Relaxed crystal structures

BaTiN2 (P4/nmm), relaxed in PBEsol:
{"group": "P4/nmm", "origin": 2, "cell": {"a": 3.956, "c": 7.946}, "sites": [["Ba", "2c", 0.25, 0.25, 0.831], ["Ti", "2c", 0.25, 0.25, 0.4213], ["N", "2b", 0.75, 0.25, 0.5], ["N", "2c", 0.25, 0.25, 0.1933]]}

NaVN2 (P4/nmm), relaxed in r2SCAN:
{"group": "P4/nmm", "origin": 2, "cell": {"a": 3.693, "c": 7.413}, "sites": [["Na", "2c", 0.25, 0.25, 0.8579], ["V", "2c", 0.25, 0.25, 0.4071], ["N", "2b", 0.75, 0.25, 0.5], ["N", "2c", 0.25, 0.25, 0.1873]]}

NaVN2 (Cmce), relaxed in r2SCAN:
{"group": "Cmce", "cell": {"a": 5.804, "b": 11.768, "c": 6.805}, "sites": [["Na", "8f", 0, 0.3234, 0.0715], ["V", "8f", 0, 0.0703, 0.1439], ["N", "8f", 0, 0.0819, 0.8829], ["N", "8e", 0.25, 0.1367, 0.25]]}

Na2BaV4N8 (I4/mmm), relaxed in r2SCAN:
{"group": "I4/mmm", "cell": {"a": 3.687, "c": 29.742}, "sites": [["Ba", "2a", 0, 0, 0], ["Na", "4e", 0, 0, 0.2854], ["V", "4e", 0, 0, 0.3979], ["V", "4e", 0, 0, 0.1484], ["N", "4e", 0, 0, 0.4529], ["N", "4e", 0, 0, 0.2032], ["N", "8g", 0, 0.5, 0.1255]]}

KVN2 (P4/nmm), relaxed in r2SCAN:
{"group": "P4/nmm", "origin": 2, "cell": {"a": 3.803, "c": 8.029}, "sites": [["K", "2c", 0.25, 0.25, 0.8465], ["V", "2c", 0.25, 0.25, 0.4204], ["N", "2b", 0.75, 0.25, 0.5], ["N", "2c", 0.25, 0.25, 0.2183]]}

K2BaV4N8 (P4mm), relaxed in r2SCAN:
{"group": "P4mm", "cell": {"a": 5.352, "c": 8.085}, "sites": [["Ba", "1a", 0, 0, 0.852], ["K", "2c", 0.5, 0, 0.1565], ["V", "1a", 0, 0, 0.4226], ["V", "1b", 0.5, 0.5, 0.4351], ["V", "2c", 0.5, 0, 0.5867], ["N", "1a", 0, 0, 0.2199], ["N", "1b", 0.5, 0.5, 0.2365], ["N", "2c", 0.5, 0, 0.7878], ["N", "4d", 0.2466, 0.2466, 0.5083]]}

Na2BaV4N8 (P4mm), relaxed in r2SCAN:
{"group": "P4mm", "cell": {"a": 5.267, "c": 7.961}, "sites": [["Ba", "1a", 0, 0, 0.859], ["Na", "2c", 0.5, 0, 0.1675], ["V", "1a", 0, 0, 0.409], ["V", "1b", 0.5, 0.5, 0.4158], ["V", "2c", 0.5, 0, 0.5804], ["N", "1a", 0, 0, 0.2017], ["N", "1b", 0.5, 0.5, 0.2123], ["N", "2c", 0.5, 0, 0.7841], ["N", "4d", 0.2474, 0.2474, 0.4954]]}

NaVN2 (Pna21), relaxed in r2SCAN:
{"group": "Pna2_1", "cell": {"a": 5.567, "b": 7.223, "c": 5.376}, "sites": [["Na", "4a", 0.4329, 0.122, 0.49], ["V", "4a", 0.06, 0.1255, 0.008], ["N", "4a", 0.031, 0.0733, 0.3319], ["N", "4a", 0.3706, 0.1782, 0.9426]]}

NaVN2 (P41212), relaxed in r2SCAN:
{"group": "P4_12_12", "cell": {"a": 5.49, "c": 7.252}, "sites": [["Na", "4a", 0.7077, 0.7077, 0], ["V", "4a", 0.3072, 0.3072, 0], ["N", "8b", 0.2329, 0.125, 0.1971]]}

NaVN2 (R-3m), relaxed in r2SCAN:
{"group": "R-3m", "cell": {"a": 2.902, "c": 16.721}, "sites": [["Na", "3a", 0, 0, 0], ["V", "3b", 0, 0, 0.5], ["N", "6c", 0, 0, 0.2297]]}
